Relaxed structures: P6/mmm TaB2(10-11) on Ia-3 Y2O3(110)

6 cells of TaB2(10-11) on 1 of Y2O3(110), with [11-2-3] along [1-1-1]; the film is strained by +1.6% and −0.9% in the plane and +0.2% along its normal. The learned potential PET-MAD placed the film on the substrate, for up to three pairs of terminations. DFT then relaxed up to 6 Å on each side of the interface, with the rest of the substrate held and the rest of the film rigid, and the same atoms of each slab alone.

The interface (72 B, 60 O, 36 Ta and 40 Y atoms), relaxed in r2SCAN+rVV10:
208
Lattice="9.167 0 0 -3.0557 8.6428 0 0 0 44.8" pbc="T T F"
O 3.828 2.338 7.329
O 0.858 4.26 7.266
Y 4.315 0.217 7.455
O 6.652 5.924 7.484
O 2.449 6.985 7.527
Y 1.542 2.227 7.634
Y 4.61 6.529 7.661
O -0.659 1.963 7.836
Y -1.24 4.171 7.808
O 2.268 0.02 7.873
Y 1.724 5.346 8.975
O 5.252 7.834 9.21
O 5.252 0.819 9.274
O 4.039 5.229 9.252
Y -1.715 7.266 9.285
Y 4.409 2.998 9.365
O 6.603 3.384 9.507
O -0.465 5.402 9.508
Y 7.477 1.26 9.612
O 2.087 3.108 9.551
O -0.732 8.544 10.922
O 2.057 6.441 10.996
Y 4.379 6.633 11.042
O -0.462 2.312 11.188
Y 4.58 0.002 11.274
Y -1.515 4.332 11.26
O 6.586 6.342 11.323
Y 1.736 2.026 11.492
O 4.054 2.213 11.492
O 6.852 0.077 11.584
Y -1.329 7.422 12.882
O 6.584 3.242 12.961
O -0.473 5.26 13.042
O 4.05 5.587 12.969
Y 7.838 1.361 13.125
Y 1.726 5.683 13.125
O 2.061 3.468 13.207
O 0.862 0.806 13.289
O 0.861 7.841 13.28
Y 4.385 3.381 13.368
O 3.917 8.638 14.677
Y 7.441 4.462 14.753
O -2.329 6.713 14.758
O 3.783 1.839 14.915
Y 1.528 2.161 14.996
Y 4.583 6.482 14.996
O -0.727 2.482 15.077
O 2.329 6.251 15.234
Y 1.726 8.502 15.239
O 5.25 4.326 15.315
Y 7.838 0.94 16.624
O 2.194 3.515 16.703
O -0.862 5.123 16.712
O 0.994 0.853 16.785
Y 4.385 2.96 16.867
Y -1.726 7.282 16.867
O 0.473 7.704 16.95
O 5.638 1.08 17.031
O 5.117 7.377 17.023
Y 1.329 5.542 17.11
O 5.385 4.231 18.419
O 8.173 2.119 18.5
Y 1.329 2.301 18.495
Y 4.583 0 18.738
Y -1.528 4.321 18.738
O 2.583 6.624 18.657
O 3.529 2.018 18.82
Y 4.782 6.342 18.982
O -2.061 6.524 18.976
O 0.727 4.412 19.058
Y 4.78 3.103 20.375
O 0.476 7.538 20.438
O 5.639 0.933 20.455
O 1.032 1.257 20.46
Y 7.819 1.341 20.583
Y 1.751 5.677 20.601
O 3.926 5.138 20.74
O 5.134 7.768 20.736
O 6.975 3.528 20.821
Y -1.727 7.699 20.832
Y 4.443 0.102 22.193
O 3.774 2.297 22.234
O 0.906 4.335 22.184
O 6.884 6.136 22.434
Y 1.572 2.166 22.491
O -0.631 1.933 22.575
Y 4.564 6.405 22.555
O 2.338 6.771 22.58
O 2.19 0.009 22.823
Y -1.221 4.143 22.798
O 5.835 0.929 23.616
O 3.934 4.71 23.721
Y 1.837 5.188 24.103
Y 4.825 2.804 24.195
Y -1.705 7.281 24.233
Y 7.772 1.142 24.411
O 5.348 7.636 24.508
O 6.93 3.283 24.643
O -0.485 5.477 24.604
O 1.089 3.118 24.683
B -0.618 5.368 26.079
B 3.906 0.908 26.53
B 0.87 0.825 26.575
B 2.384 5.198 26.636
B 5.43 5.171 26.586
B 6.941 0.827 26.72
Ta 0.908 3.297 26.702
Ta 6.972 3.378 26.812
B 6.999 5.805 26.892
Ta 5.413 7.638 26.879
B 2.379 1.484 27.035
B 5.431 1.518 27.013
B 8.508 1.476 27.029
Ta 3.898 3.366 27.05
B 0.836 5.815 27.011
B 3.914 5.817 26.96
Ta 2.371 7.692 27.011
Ta -0.643 7.711 27.054
B -0.665 2.658 28.542
B 2.353 2.618 28.611
B 5.464 2.63 28.599
B -2.204 6.926 28.581
B 0.853 6.931 28.623
B 3.922 6.932 28.609
Ta 6.983 0.75 28.981
Ta 0.832 0.757 28.961
Ta 3.918 0.791 28.977
Ta -0.678 5.077 28.951
Ta 2.354 5.096 28.956
Ta 5.462 5.097 28.967
B 0.843 3.214 29.253
B 3.909 3.217 29.288
B 6.976 3.211 29.266
B -0.677 7.529 29.303
B 2.382 7.535 29.29
B 5.444 7.521 29.274
B 2.392 0.039 30.68
B 5.444 0.043 30.683
B 8.504 0.034 30.682
B 0.858 4.353 30.676
B 3.918 4.361 30.674
B 6.978 4.354 30.679
Ta -0.675 2.492 31.031
Ta 2.387 2.482 31.04
Ta 5.438 2.496 31.043
Ta -2.204 6.813 31.028
Ta 0.855 6.812 31.035
Ta 3.912 6.807 31.03
B 0.864 0.612 31.367
B 3.919 0.612 31.367
B 6.975 0.612 31.367
B -0.664 4.934 31.367
B 2.391 4.934 31.367
B 5.447 4.934 31.367
B 0.863 1.748 32.755
B 3.919 1.748 32.755
B 6.974 1.748 32.755
B -0.665 6.069 32.755
B 2.391 6.069 32.755
B 5.447 6.069 32.755
Ta 0.863 4.185 33.099
Ta 3.919 4.185 33.099
Ta 6.974 4.185 33.099
Ta -0.665 8.506 33.099
Ta 2.391 8.506 33.099
Ta 5.446 8.506 33.099
B -0.665 2.308 33.445
B 2.391 2.308 33.445
B 5.446 2.308 33.445
B -2.193 6.63 33.445
B 0.863 6.63 33.445
B 3.919 6.63 33.445
B -0.665 3.468 34.831
B 2.39 3.468 34.831
B 5.446 3.468 34.831
B -2.193 7.789 34.831
B 0.863 7.789 34.831
B 3.918 7.789 34.831
Ta 0.863 1.586 35.162
Ta 3.919 1.586 35.162
Ta 6.974 1.586 35.162
Ta -0.665 5.907 35.162
Ta 2.391 5.907 35.162
Ta 5.447 5.907 35.162
B 0.863 4.063 35.511
B 3.919 4.063 35.511
B 6.974 4.063 35.511
B -0.665 8.385 35.511
B 2.391 8.385 35.511
B 5.447 8.385 35.511
Ta -0.664 3.321 37.149
Ta 2.391 3.321 37.149
Ta 5.447 3.321 37.149
Ta -2.192 7.642 37.149
Ta 0.863 7.642 37.149
Ta 3.919 7.642 37.149
B 2.391 0.868 37.215
B 5.446 0.868 37.215
B 8.502 0.868 37.215
B 0.863 5.189 37.215
B 3.919 5.189 37.215
B 6.974 5.189 37.215
B 0.863 1.521 37.553
B 3.919 1.521 37.553
B 6.975 1.521 37.553
B -0.664 5.842 37.553
B 2.391 5.842 37.553
B 5.447 5.842 37.553

The slab of Ia-3 Y2O3(110) alone (60 O and 40 Y atoms), relaxed in r2SCAN+rVV10:
100
Lattice="9.167 0 0 -3.0557 8.6428 0 0 0 30.24" pbc="T T F"
O 0.858 4.26 6.522
O 3.828 2.338 6.585
Y 4.315 0.217 6.711
O 6.652 5.924 6.74
O 2.449 6.985 6.783
Y 1.542 2.227 6.89
Y 4.61 6.529 6.917
O 2.268 0.02 7.129
O -0.659 1.963 7.092
Y -1.24 4.171 7.064
Y 1.724 5.346 8.231
O 5.252 0.819 8.53
O 4.039 5.229 8.508
Y -1.715 7.266 8.541
O 5.252 7.834 8.466
Y 4.409 2.998 8.621
O 2.087 3.108 8.808
O 6.603 3.384 8.763
O -0.465 5.402 8.764
Y 7.477 1.26 8.868
O -0.732 8.544 10.178
O 2.057 6.441 10.252
Y 4.379 6.633 10.298
O -0.462 2.312 10.444
Y 4.58 0.002 10.531
Y -1.515 4.332 10.516
O 6.586 6.342 10.579
Y 1.736 2.026 10.748
O 4.054 2.213 10.748
O 6.852 0.077 10.84
Y -1.329 7.422 12.138
O 6.584 3.242 12.217
O 4.05 5.587 12.226
O -0.473 5.26 12.298
Y 7.838 1.361 12.381
Y 1.726 5.683 12.381
O 0.862 0.806 12.545
O 2.061 3.468 12.463
O 0.861 7.841 12.536
Y 4.385 3.381 12.624
O 3.917 8.638 13.933
Y 7.441 4.462 14.009
O -2.329 6.713 14.014
O 3.783 1.839 14.171
Y 1.528 2.161 14.252
O -0.727 2.482 14.333
Y 4.583 6.482 14.252
O 2.329 6.251 14.49
Y 1.726 8.502 14.495
O 5.25 4.326 14.571
Y 7.838 0.94 15.88
O 0.994 0.853 16.041
O 2.194 3.515 15.959
O -0.862 5.123 15.968
Y 4.385 2.96 16.123
Y -1.726 7.282 16.123
O 0.473 7.704 16.206
O 5.638 1.08 16.287
O 5.117 7.377 16.279
Y 1.329 5.542 16.366
O 5.385 4.231 17.675
O 8.173 2.119 17.757
Y 1.329 2.301 17.751
O 2.583 6.624 17.913
Y 4.583 0 17.995
Y -1.528 4.321 17.995
O 3.529 2.018 18.076
Y 4.782 6.342 18.238
O -2.061 6.524 18.232
O 0.727 4.412 18.314
Y 4.793 3.115 19.619
O 0.998 1.24 19.703
O 0.459 7.548 19.69
O 5.644 0.93 19.78
Y 7.832 1.362 19.843
Y 1.741 5.671 19.857
O 5.118 7.792 19.944
O 6.987 3.544 20.047
O 3.924 5.138 20.028
Y -1.748 7.698 20.073
O 3.76 2.349 21.44
O 0.883 4.272 21.433
Y 4.386 0.099 21.482
O 6.822 6.175 21.685
Y 1.519 2.126 21.766
Y 4.535 6.501 21.832
O 2.305 6.778 21.801
O 8.414 1.903 21.956
Y -1.344 4.182 22.083
O -0.862 8.614 22.091
O 3.974 5.046 23.313
Y 1.739 5.125 23.28
O 5.275 0.8 23.378
Y -1.738 7.242 23.449
Y 4.355 2.944 23.461
O 5.352 7.918 23.499
O 6.587 3.253 23.621
Y 7.311 1.184 23.656
O 2.114 2.973 23.715
O -0.366 5.616 23.692

The strained slab of P6/mmm TaB2(10-11) alone (72 B and 36 Ta atoms), relaxed in r2SCAN+rVV10:
108
Lattice="9.167 0 0 -3.0557 8.6428 0 0 0 24" pbc="T T F"
B 0.846 0.826 6.492
B 3.902 0.826 6.492
B 6.958 0.826 6.492
B -0.682 5.147 6.492
B 2.374 5.147 6.492
B 5.43 5.147 6.492
B 2.377 1.467 6.811
B 5.432 1.467 6.81
B 8.488 1.467 6.81
B 0.849 5.788 6.81
B 3.905 5.788 6.81
B 6.96 5.788 6.81
Ta 0.848 3.327 6.915
Ta 3.903 3.327 6.915
Ta 6.959 3.326 6.915
Ta -0.68 7.648 6.915
Ta 2.375 7.648 6.915
Ta 5.431 7.648 6.915
B -0.68 2.584 8.549
B 2.375 2.584 8.549
B 5.431 2.584 8.549
B -2.208 6.906 8.549
B 0.847 6.906 8.549
B 3.903 6.906 8.549
Ta 0.847 0.74 8.902
Ta 3.903 0.74 8.902
Ta 6.959 0.74 8.902
Ta -0.681 5.061 8.902
Ta 2.375 5.061 8.902
Ta 5.431 5.061 8.902
B 0.848 3.185 9.218
B 3.903 3.185 9.218
B 6.959 3.185 9.218
B -0.68 7.506 9.218
B 2.375 7.506 9.218
B 5.431 7.506 9.218
B 2.383 0.018 10.612
B 5.438 0.018 10.612
B 8.494 0.018 10.612
B 0.855 4.34 10.612
B 3.911 4.34 10.612
B 6.966 4.34 10.612
Ta -0.681 2.473 10.974
Ta 2.375 2.473 10.974
Ta 5.431 2.473 10.974
Ta -2.208 6.795 10.974
Ta 0.847 6.795 10.974
Ta 3.903 6.795 10.974
B 0.856 0.588 11.306
B 3.912 0.588 11.306
B 6.967 0.588 11.306
B -0.672 4.91 11.306
B 2.384 4.91 11.306
B 5.44 4.91 11.306
B 0.856 1.724 12.694
B 3.911 1.724 12.694
B 6.967 1.724 12.694
B -0.672 6.045 12.694
B 2.383 6.045 12.694
B 5.439 6.045 12.694
Ta 0.855 4.161 13.039
Ta 3.911 4.161 13.039
Ta 6.967 4.161 13.039
Ta -0.672 8.483 13.039
Ta 2.383 8.483 13.039
Ta 5.439 8.483 13.039
B -0.672 2.284 13.385
B 2.383 2.284 13.385
B 5.439 2.284 13.385
B -2.2 6.606 13.385
B 0.855 6.606 13.385
B 3.911 6.606 13.385
B -0.673 3.444 14.771
B 2.383 3.444 14.771
B 5.439 3.444 14.771
B -2.201 7.766 14.771
B 0.855 7.766 14.771
B 3.911 7.766 14.771
Ta 0.856 1.562 15.102
Ta 3.911 1.562 15.102
Ta 6.967 1.562 15.102
Ta -0.672 5.884 15.102
Ta 2.383 5.884 15.102
Ta 5.439 5.884 15.102
B 0.856 4.04 15.451
B 3.911 4.04 15.451
B 6.967 4.04 15.451
B -0.672 8.361 15.451
B 2.383 8.361 15.451
B 5.439 8.361 15.451
Ta -0.672 3.297 17.089
Ta 2.384 3.297 17.089
Ta 5.439 3.297 17.089
Ta -2.2 7.618 17.089
Ta 0.856 7.618 17.089
Ta 3.912 7.618 17.089
B 2.383 0.844 17.154
B 5.439 0.844 17.154
B 8.495 0.844 17.154
B 0.855 5.165 17.154
B 3.911 5.165 17.154
B 6.967 5.165 17.154
B 0.856 1.497 17.493
B 3.912 1.497 17.493
B 6.967 1.497 17.493
B -0.672 5.819 17.493
B 2.384 5.819 17.493
B 5.44 5.819 17.493

The interface (72 B, 60 O, 36 Ta and 40 Y atoms), relaxed in r2SCAN+rVV10:
208
Lattice="9.167 0 0 -3.0557 8.6428 0 0 0 43.2" pbc="T T F"
O 5.155 0.825 6.516
O 5.423 8.007 6.529
Y 1.737 5.123 6.563
O 3.927 5.138 6.603
O -0.431 5.522 6.725
Y 4.38 2.929 6.764
O 2.05 3.072 6.849
Y -1.753 7.263 6.777
Y 7.308 1.183 6.936
O 6.492 3.27 6.911
Y 4.395 6.605 8.141
O -0.757 8.548 8.141
O 2.039 6.404 8.272
O -0.489 2.272 8.426
Y -1.496 4.283 8.392
O 6.604 6.33 8.547
Y 1.501 8.625 8.459
Y 1.686 2.013 8.744
O 6.793 0.095 8.795
O 4.019 2.173 8.787
O 6.594 3.25 10.205
O 4.067 5.609 10.185
Y -1.328 7.403 10.158
O -0.473 5.261 10.289
Y 7.82 1.367 10.369
Y 1.728 5.679 10.388
O 0.85 0.788 10.544
O 2.052 3.471 10.455
O 0.835 7.836 10.53
Y 4.398 3.394 10.609
O 3.917 8.638 11.918
Y 7.441 4.462 11.994
O -2.329 6.713 12
O 3.783 1.839 12.156
Y 1.528 2.161 12.238
Y 4.583 6.482 12.238
O -0.727 2.482 12.319
O 2.329 6.251 12.475
Y 1.726 8.502 12.481
O 5.25 4.326 12.557
Y 7.838 0.94 13.866
O 2.194 3.515 13.945
O 0.994 0.853 14.026
O -0.862 5.123 13.953
Y 4.385 2.96 14.109
Y -1.726 7.282 14.109
O 0.473 7.704 14.191
O 5.638 1.08 14.273
O 5.117 7.377 14.264
Y 1.329 5.542 14.352
O 8.173 2.119 15.742
Y 1.329 2.301 15.737
O 5.385 4.231 15.661
O 2.583 6.624 15.899
Y 4.583 0 15.98
Y -1.528 4.321 15.98
O 3.529 2.018 16.061
Y 4.782 6.342 16.223
O -2.061 6.524 16.218
O 0.727 4.412 16.299
Y 4.782 3.101 17.608
O 0.994 1.265 17.696
O 0.473 7.563 17.687
O 5.638 0.939 17.769
Y 7.838 1.361 17.851
Y 1.726 5.683 17.851
O 5.117 7.789 17.934
O 6.973 3.52 18.006
O 3.917 5.128 18.015
Y -1.726 7.703 18.094
O 0.861 4.301 19.363
Y 4.377 0.15 19.488
O 3.801 2.405 19.529
O 6.827 6.154 19.642
Y 1.539 2.145 19.712
Y 4.592 6.489 19.719
O 2.353 6.828 19.773
Y -1.312 4.173 19.921
O 8.439 1.911 20.007
O -0.87 8.624 19.983
Y 1.786 5.291 21.324
O 5.262 0.861 21.486
O 4.104 5.158 21.489
O 5.234 7.838 21.535
Y -1.734 7.25 21.621
Y 4.363 2.987 21.688
O 2.008 3.074 21.733
O 6.634 3.387 21.7
O -0.413 5.417 21.68
Y 7.42 1.244 21.94
O 2.363 0.059 22.786
O 2.205 6.595 22.988
Y 4.411 6.616 23.23
Y -1.37 4.347 23.293
Y 1.408 8.577 23.342
O 6.611 6.095 23.54
Y 1.605 1.907 23.55
O -0.624 2.304 23.66
O 3.832 2.328 23.818
O 6.807 0.17 23.865
B 6.803 0.364 25.311
B 1.375 3.381 25.742
B 5.961 3.369 25.701
B 0.316 6.268 25.732
B 2.353 0.458 25.777
B 4.855 6.271 25.822
Ta 3.647 2.506 25.919
Ta 8.198 2.495 25.987
B 5.886 1.688 26.105
B 0.219 4.598 26.051
B 4.822 4.585 26.093
Ta 7.102 5.476 26.096
B 1.287 1.713 26.221
Ta 2.532 5.427 26.15
B -0.789 7.473 26.188
Ta 6.125 8.277 26.183
B 3.773 7.498 26.268
Ta 1.508 8.273 26.282
B 0.171 1.344 27.746
B -0.834 4.204 27.701
B 3.772 4.203 27.737
B 4.801 1.365 27.757
B -1.849 7.104 27.785
B 2.752 7.102 27.807
Ta 2.443 0.541 28.138
Ta 7.037 0.533 28.132
Ta 1.456 3.396 28.095
Ta 6.046 3.402 28.089
Ta 0.386 6.244 28.141
Ta 4.978 6.27 28.131
B -0.873 2.589 28.419
B 3.726 2.587 28.415
B -1.897 5.455 28.436
B 2.695 5.452 28.446
B -2.908 8.353 28.464
B 1.677 8.355 28.488
B 2.635 2.199 29.835
B 7.221 2.197 29.835
B 1.616 5.072 29.839
B 6.197 5.07 29.83
B 0.597 7.952 29.844
B 5.174 7.956 29.838
Ta 0.318 1.39 30.199
Ta 4.908 1.395 30.197
Ta -0.704 4.256 30.185
Ta 3.885 4.259 30.183
Ta -1.719 7.143 30.196
Ta 2.864 7.141 30.211
B 2.604 0.562 30.529
B 7.187 0.562 30.529
B 1.585 3.443 30.529
B 6.169 3.443 30.529
B 0.567 6.324 30.529
B 5.15 6.324 30.529
B 1.533 0.184 31.917
B 6.116 0.184 31.917
B 0.514 3.065 31.917
B 5.098 3.065 31.917
B -0.504 5.946 31.917
B 4.079 5.946 31.917
Ta 2.8 2.252 32.261
Ta 7.383 2.252 32.261
Ta 1.781 5.133 32.261
Ta 6.365 5.133 32.261
Ta 0.763 8.014 32.261
Ta 5.346 8.014 32.261
B 0.495 1.437 32.607
B 5.079 1.437 32.607
B -0.523 4.318 32.607
B 4.06 4.318 32.607
B -1.542 7.199 32.607
B 3.042 7.199 32.607
B 3.985 1.051 33.993
B 8.569 1.051 33.993
B 2.967 3.932 33.993
B 7.55 3.932 33.993
B 1.948 6.813 33.993
B 6.532 6.813 33.993
Ta 1.685 0.238 34.324
Ta 6.269 0.238 34.324
Ta 0.667 3.119 34.324
Ta 5.25 3.119 34.324
Ta -0.352 5.999 34.324
Ta 4.232 5.999 34.324
B 2.915 2.293 34.673
B 7.498 2.293 34.673
B 1.896 5.174 34.673
B 6.48 5.174 34.673
B 0.878 8.055 34.673
B 5.461 8.055 34.673
Ta 4.124 1.1 36.311
Ta 8.708 1.1 36.311
Ta 3.106 3.981 36.311
Ta 7.689 3.981 36.311
Ta 2.087 6.861 36.311
Ta 6.671 6.861 36.311
B 1.853 1.918 36.377
B 6.437 1.918 36.377
B 0.835 4.799 36.377
B 5.418 4.799 36.377
B -0.184 7.68 36.377
B 4.4 7.68 36.377
B 1.747 0.259 36.715
B 6.33 0.259 36.715
B 0.728 3.14 36.715
B 5.312 3.14 36.715
B -0.29 6.021 36.715
B 4.293 6.021 36.715

The slab of Ia-3 Y2O3(110) alone (60 O and 40 Y atoms), relaxed in r2SCAN+rVV10:
100
Lattice="9.167 0 0 -3.0557 8.6428 0 0 0 30.24" pbc="T T F"
O 5.155 0.825 6.521
O 5.423 8.007 6.535
Y 1.737 5.123 6.568
O 3.927 5.138 6.608
O -0.431 5.522 6.731
Y 4.38 2.929 6.769
Y -1.753 7.263 6.783
Y 7.308 1.183 6.942
O 2.05 3.072 6.855
O 6.492 3.27 6.917
Y 4.395 6.605 8.147
O -0.757 8.548 8.147
O 2.039 6.404 8.278
O -0.489 2.272 8.432
Y -1.496 4.283 8.398
Y 1.501 8.625 8.464
O 6.604 6.33 8.553
Y 1.686 2.013 8.75
O 6.793 0.095 8.8
O 4.019 2.173 8.793
O 6.594 3.25 10.211
O 4.067 5.609 10.19
Y -1.328 7.403 10.163
O -0.473 5.261 10.295
Y 7.82 1.367 10.374
Y 1.728 5.679 10.394
O 0.85 0.788 10.549
O 2.052 3.471 10.46
O 0.835 7.836 10.536
Y 4.398 3.394 10.615
O 3.917 8.638 11.924
Y 7.441 4.462 12
O -2.329 6.713 12.005
O 3.783 1.839 12.162
Y 1.528 2.161 12.243
Y 4.583 6.482 12.243
O -0.727 2.482 12.325
O 2.329 6.251 12.481
Y 1.726 8.502 12.486
O 5.25 4.326 12.562
Y 7.838 0.94 13.871
O 0.994 0.853 14.032
O 2.194 3.515 13.951
O -0.862 5.123 13.959
Y 4.385 2.96 14.114
Y -1.726 7.282 14.114
O 0.473 7.704 14.197
O 5.638 1.08 14.278
O 5.117 7.377 14.27
Y 1.329 5.542 14.358
O 8.173 2.119 15.748
Y 1.329 2.301 15.742
O 5.385 4.231 15.666
O 2.583 6.624 15.904
Y 4.583 0 15.986
Y -1.528 4.321 15.986
O 3.529 2.018 16.067
Y 4.782 6.342 16.229
O -2.061 6.524 16.223
O 0.727 4.412 16.305
Y 4.782 3.101 17.613
O 0.994 1.265 17.701
O 0.473 7.563 17.693
O 5.638 0.939 17.774
Y 7.838 1.361 17.857
Y 1.726 5.683 17.857
O 5.117 7.789 17.939
O 6.973 3.52 18.012
O 3.917 5.128 18.021
Y -1.726 7.703 18.1
O 0.847 4.325 19.401
Y 4.383 0.15 19.485
O 3.789 2.396 19.488
Y 1.529 2.155 19.703
O 6.839 6.162 19.663
Y 4.589 6.494 19.717
O 2.33 6.817 19.796
Y -1.316 4.176 19.938
O 8.444 1.928 19.983
O -0.87 8.639 20.058
O 5.285 0.844 21.428
Y 1.752 5.3 21.362
O 4.039 5.189 21.472
O 5.244 7.845 21.47
Y 4.404 2.992 21.612
O 2.082 3.055 21.708
O 6.632 3.388 21.722
Y -1.748 7.281 21.688
O -0.48 5.397 21.773
Y 7.513 1.247 21.997
O 2.07 6.517 23.139
O -0.739 8.633 23.092
Y 4.342 6.706 23.161
Y 4.637 0.034 23.344
Y -1.502 4.357 23.312
O -0.345 2.475 23.436
Y 1.815 1.98 23.522
O 6.413 6.079 23.486
O 6.779 0.071 23.719
O 3.981 2.218 23.655
